Relaxed structures: P21/c MoO2(010) on Pm-3m ScRh3(111)

1 cell of MoO2(010) on 1 of ScRh3(111), with [101] along [10-1]; the film is strained by −0.3% and −2.4% in the plane and +1.7% along its normal. The learned potential PET-MAD placed the film on the substrate, for up to three pairs of terminations. DFT then relaxed up to 6 Å on each side of the interface, with the rest of the substrate held and the rest of the film rigid, and the same atoms of each slab alone.

The interface (10 Mo, 20 O, 18 Rh and 6 Sc atoms), relaxed in r2SCAN+rVV10:
54
Lattice="5.5025 0 0 -2.7513 4.7653 0 0 0 38.4" pbc="T T F"
Sc 2.754 1.59 6.829
Rh 0.002 1.598 6.915
Rh -1.369 3.971 6.912
Rh 1.371 3.97 6.912
Rh 1.388 0.804 9.07
Rh 4.114 0.802 9.072
Sc -0.002 3.181 9.106
Rh 2.75 3.162 9.071
Sc 0 0 11.314
Rh 2.751 0 11.314
Rh -1.376 2.383 11.314
Rh 1.376 2.383 11.314
Rh 1.374 3.964 13.548
Rh 0.003 1.576 13.578
Sc 2.747 1.58 13.584
Rh -1.381 3.965 13.553
Sc 0.007 3.182 15.736
Rh 4.136 0.78 15.846
Rh 2.753 3.208 15.802
Rh 1.357 0.788 15.868
Rh 1.353 2.256 18.045
Rh 4.1 2.261 17.995
Rh -0.012 4.759 17.986
Sc 2.697 4.699 18.18
O -1.37 3.826 19.477
O 1.426 3.641 19.589
Mo 2.907 2.333 20.299
Mo -0.107 2.48 20.389
O 1.362 1.333 21.215
O 4.212 1.181 21.282
O 2.838 3.528 21.825
O 0.012 3.737 21.892
Mo 1.257 0.056 22.771
Mo 1.569 4.692 22.839
O 2.832 1.012 23.737
O 0 1.169 23.834
O -1.37 3.555 24.238
O 1.457 3.394 24.326
Mo 2.946 2.311 25.228
Mo -0.102 2.462 25.297
O 4.206 1.273 26.349
O 1.389 1.415 26.263
O 2.84 3.636 26.681
O 0.009 3.784 26.796
Mo 1.274 0.072 27.684
Mo 1.572 4.728 27.744
O 2.843 0.995 28.773
O 0.008 1.143 28.838
O 1.447 3.47 29.33
O -1.383 3.573 29.25
Mo 2.863 2.298 30.115
Mo -0.077 2.406 30.197
O 1.411 1.837 31.28
O 4.112 2.271 31.56

The strained slab of P21/c MoO2(010) alone (10 Mo and 20 O atoms), relaxed in r2SCAN+rVV10:
30
Lattice="5.5025 0 0 -2.7513 4.7653 0 0 0 25.6" pbc="T T F"
O -1.324 2.713 6.662
O 1.377 2.704 6.662
Mo 2.782 2.279 7.925
Mo 0.021 2.385 7.991
O 1.352 1.06 8.589
O 4.2 1.066 8.643
O 2.781 3.492 9.297
O 0.022 3.67 9.356
Mo -1.52 4.759 10.322
Mo 1.552 4.682 10.37
O 2.808 0.995 11.224
O -0.015 1.154 11.334
O 1.445 3.374 11.83
O -1.386 3.517 11.753
Mo 2.931 2.285 12.76
Mo -0.117 2.436 12.829
O 1.374 1.389 13.795
O 4.191 1.247 13.881
O 2.825 3.61 14.213
O -0.005 3.758 14.328
Mo 1.259 0.047 15.216
Mo 1.557 4.702 15.276
O 2.828 0.969 16.305
O -0.007 1.117 16.37
O -1.397 3.547 16.782
O 1.432 3.444 16.862
Mo 2.848 2.272 17.647
Mo -0.092 2.38 17.728
O 1.396 1.811 18.812
O 4.098 2.245 19.092
